Zr3RhGa5 (P-62m)

The starting structure is a guess, made by putting other elements into another crystal's structure, and relaxing or resizing it with learned potentials.

How was it computed?
r2SCAN: meta-GGA DFT (our DFT code), gave the structure
PBEsol: plane-wave DFT (our DFT code), relaxed for itself

Computing times, on virtual CPUs of a shared AMD EPYC server
Method | k-points | One run
r2SCAN (our DFT code) | 6×6×8 | 84 s on 1 CPU
PBEsol (our DFT code) | 6×6×8 | 50 s on 1 CPU
OFR2 (VASP) | 6×6×8 | not given
LAK (VASP) | 6×6×8 | not given
HSE06 (our DFT code) | 6×6×8 | 48 s on 8 CPUs
One run is the wall time to compute the 9-atom cell from scratch, at fixed geometry with those k-points, plus any analysis of its bands, orbitals and charges, which differs between methods.

The resistivity is only the part that phonons cause in a perfect, ordered crystal, by the Boltzmann equation with harmonic phonons and no thermal expansion. In tests, half of 74 compounds measured 1.1 to 2 times r2SCAN's value, or 1.2 to 2.1 times PBEsol's, in part from their defects. A quarter measured more, carbides often several times as much, and a few about a third less than was computed. The mean over directions is the inverse of the mean conductivity, and is near a polycrystal's value.

Where are the atoms?
data_Zr3RhGa5
_symmetry_space_group_name_H-M 'P-62m'
_symmetry_Int_Tables_number 189
_cell_length_a 6.642
_cell_length_b 6.642
_cell_length_c 4.048
_cell_angle_alpha 90
_cell_angle_beta 90
_cell_angle_gamma 120
loop_
_atom_site_label
_atom_site_fract_x
_atom_site_fract_y
_atom_site_fract_z
Ga1 0.3333 0.6667 0.5
Ga2 0 0.7546 0.5
Zr1 0 0.4122 0
Rh1 0 0 0

What does the calculation predict?
Property | Method and value
Formation energy (eV/atom) | r2SCAN gives −0.751, PBEsol gives −0.727
Volume per atom (Å³) | r2SCAN gives 17.18, PBEsol gives 16.85
Resistivity from phonons at 300 K (mean over directions), in μΩ cm | r2SCAN gives 50, PBEsol gives 47
Bulk modulus (GPa) | PBEsol gives 139

It has no band gap in r2SCAN, and the states at the Fermi level are mainly Zr d. It has none in HSE06 either.

What is known of its stability?
At 0 K, r2SCAN finds no imaginary vibration in a supercell of 108 atoms.